Relaxed structures: Y2Ga2Se

In Y2Ga2Se, a fraction x of the Ga atoms was replaced by In. Every composition used one cell of 10 atoms with 4 of these sites, and the atoms and the lattice relaxed.

Y2Ga2Se (C2/m), relaxed in PBEsol:
{"group": "C2/m", "cell": {"a": 7.087, "b": 4.094, "c": 7.754, "beta": 107.71}, "sites": [["Ga", "4i", 0.1785, 0, 0.5355], ["Se", "2a", 0, 0, 0], ["Y", "4i", 0.0917, 0.5, 0.7756]]}

Y2Ga2Se (C2/m), relaxed in r2SCAN+SOC:
{"group": "C2/m", "cell": {"a": 7.118, "b": 4.111, "c": 7.989, "beta": 107.28}, "sites": [["Ga", "4i", 0.1799, 0, 0.5396], ["Se", "2a", 0, 0, 0], ["Y", "4i", 0.09, 0.5, 0.7699]]}

Y2Ga2Se (C2/m), relaxed in HSE06:
{"group": "C2/m", "cell": {"a": 7.135, "b": 4.121, "c": 7.948, "beta": 107.4}, "sites": [["Ga", "4i", 0.1798, 0, 0.5392], ["Se", "2a", 0, 0, 0], ["Y", "4i", 0.0905, 0.5, 0.7716]]}

Y2Ga2Se (C2/m), relaxed in HISS:
{"group": "C2/m", "cell": {"a": 7.105, "b": 4.104, "c": 7.979, "beta": 107.26}, "sites": [["Ga", "4i", 0.1797, 0, 0.5389], ["Se", "2a", 0, 0, 0], ["Y", "4i", 0.0899, 0.5, 0.7697]]}

Y4InGa3Se2 (Pm), relaxed in PBEsol:
{"group": "Pm", "cell": {"a": 7.243, "b": 4.172, "c": 7.764, "beta": 108.18}, "sites": [["Ga", "1a", 0.1915, 0, 0.5406], ["Ga", "1b", 0.3185, 0.5, 0.4591], ["Ga", "1b", 0.6711, 0.5, 0.5523], ["In", "1a", 0.8212, 0, 0.4614], ["Se", "1a", 0.0003, 0, 0.9939], ["Se", "1b", 0.4995, 0.5, 0.0035], ["Y", "1a", 0.3986, 0, 0.2195], ["Y", "1a", 0.5906, 0, 0.783], ["Y", "1b", 0.0954, 0.5, 0.7749], ["Y", "1b", 0.9134, 0.5, 0.2117]]}

Y4InGa3Se2 (Pm), relaxed in HSE06:
{"group": "Pm", "cell": {"a": 7.283, "b": 4.196, "c": 7.973, "beta": 107.76}, "sites": [["Ga", "1a", 0.1918, 0, 0.5433], ["Ga", "1b", 0.3183, 0.5, 0.457], ["Ga", "1b", 0.6729, 0.5, 0.5549], ["In", "1a", 0.82, 0, 0.459], ["Se", "1a", 0.0009, 0, 0.995], ["Se", "1b", 0.4987, 0.5, 0.0026], ["Y", "1a", 0.4001, 0, 0.2237], ["Y", "1a", 0.5894, 0, 0.7782], ["Y", "1b", 0.0933, 0.5, 0.7699], ["Y", "1b", 0.9145, 0.5, 0.2163]]}

Y2InGaSe (Cm), relaxed in r2SCAN:
{"group": "Cm", "cell": {"a": 7.389, "b": 4.268, "c": 8.067, "beta": 107.74}, "sites": [["Ga", "2a", 0.1878, 0, 0.5633], ["In", "2a", 0.3182, 0.5, 0.4545], ["Se", "2a", 0.4992, 0.5, 0.9976], ["Y", "2a", 0.091, 0.5, 0.7732], ["Y", "2a", 0.4038, 0, 0.2114]]}

Y2InGaSe (Cm), relaxed in PBEsol:
{"group": "Cm", "cell": {"a": 7.366, "b": 4.255, "c": 7.786, "beta": 108.35}, "sites": [["Ga", "2a", 0.3131, 0.5, 0.4395], ["In", "2a", 0.1811, 0, 0.5434], ["Se", "2a", 0.001, 0, 0.0028], ["Y", "2a", 0.0981, 0.5, 0.7949], ["Y", "2a", 0.4066, 0, 0.2195]]}

Y2InGaSe (Cm), relaxed in r2SCAN+SOC:
{"group": "Cm", "cell": {"a": 7.387, "b": 4.267, "c": 8.066, "beta": 107.73}, "sites": [["Ga", "2a", 0.3122, 0.5, 0.4367], ["In", "2a", 0.1818, 0, 0.5455], ["Se", "2a", 0.0008, 0, 0.0024], ["Y", "2a", 0.0962, 0.5, 0.7885], ["Y", "2a", 0.409, 0, 0.2269]]}

Y2InGaSe (Cm), relaxed in HSE06:
{"group": "Cm", "cell": {"a": 7.404, "b": 4.277, "c": 8.004, "beta": 107.93}, "sites": [["Ga", "2a", 0.1874, 0, 0.5621], ["In", "2a", 0.3185, 0.5, 0.4555], ["Se", "2a", 0.4992, 0.5, 0.9976], ["Y", "2a", 0.0916, 0.5, 0.775], ["Y", "2a", 0.4032, 0, 0.2098]]}

Y2InGaSe (Cm), relaxed in HISS:
{"group": "Cm", "cell": {"a": 7.373, "b": 4.259, "c": 8.051, "beta": 107.74}, "sites": [["Ga", "2a", 0.1872, 0, 0.5614], ["In", "2a", 0.3187, 0.5, 0.4561], ["Se", "2a", 0.4992, 0.5, 0.9977], ["Y", "2a", 0.0907, 0.5, 0.7722], ["Y", "2a", 0.4041, 0, 0.2126]]}

Y4In3GaSe2 (Pm), relaxed in PBEsol:
{"group": "Pm", "cell": {"a": 7.512, "b": 4.328, "c": 7.79, "beta": 108.75}, "sites": [["Ga", "1b", 0.6948, 0.5, 0.5732], ["In", "1a", 0.1806, 0, 0.5513], ["In", "1a", 0.8012, 0, 0.4509], ["In", "1b", 0.3326, 0.5, 0.446], ["Se", "1a", 0.9966, 0, 0.0009], ["Se", "1b", 0.502, 0.5, 0.9961], ["Y", "1a", 0.3969, 0, 0.1923], ["Y", "1a", 0.6008, 0, 0.7862], ["Y", "1b", 0.0904, 0.5, 0.7928], ["Y", "1b", 0.904, 0.5, 0.2103]]}

Y4In3GaSe2 (Pm), relaxed in HSE06:
{"group": "Pm", "cell": {"a": 7.545, "b": 4.349, "c": 8.006, "beta": 108.29}, "sites": [["Ga", "1b", 0.6933, 0.5, 0.5719], ["In", "1a", 0.1823, 0, 0.5539], ["In", "1a", 0.8025, 0, 0.4511], ["In", "1b", 0.3308, 0.5, 0.4443], ["Se", "1a", 0.9968, 0, 0.0012], ["Se", "1b", 0.5022, 0.5, 0.9964], ["Y", "1a", 0.3991, 0, 0.1974], ["Y", "1a", 0.5998, 0, 0.7815], ["Y", "1b", 0.0878, 0.5, 0.787], ["Y", "1b", 0.9054, 0.5, 0.2154]]}

Y2In2Se (C2/m), relaxed in r2SCAN (doubtful: two programs disagree under PBEsol):
{"group": "C2/m", "cell": {"a": 7.657, "b": 4.422, "c": 8.083, "beta": 108.41}, "sites": [["In", "4i", 0.1879, 0, 0.5636], ["Se", "2a", 0, 0, 0], ["Y", "4i", 0.0976, 0.5, 0.7927]]}

Y2In2Se (C2/m), relaxed in PBEsol (doubtful: two programs disagree under PBEsol):
{"group": "C2/m", "cell": {"a": 7.65, "b": 4.416, "c": 7.768, "beta": 109.19}, "sites": [["In", "4i", 0.1874, 0, 0.5623], ["Se", "2a", 0, 0, 0], ["Y", "4i", 0.1, 0.5, 0.8006]]}

Y2In2Se (C2/m), relaxed in r2SCAN+SOC:
{"group": "C2/m", "cell": {"a": 7.654, "b": 4.421, "c": 8.084, "beta": 108.4}, "sites": [["In", "4i", 0.1879, 0, 0.5637], ["Se", "2a", 0, 0, 0], ["Y", "4i", 0.0976, 0.5, 0.7925]]}

Y2In2Se (C2/m), relaxed in HSE06:
{"group": "C2/m", "cell": {"a": 7.672, "b": 4.432, "c": 8.001, "beta": 108.65}, "sites": [["In", "4i", 0.1875, 0, 0.5624], ["Se", "2a", 0, 0, 0], ["Y", "4i", 0.0983, 0.5, 0.7946]]}

Y2In2Se (C2/m), relaxed in HISS:
{"group": "C2/m", "cell": {"a": 7.641, "b": 4.414, "c": 8.057, "beta": 108.41}, "sites": [["In", "4i", 0.1872, 0, 0.5614], ["Se", "2a", 0, 0, 0], ["Y", "4i", 0.0972, 0.5, 0.7913]]}
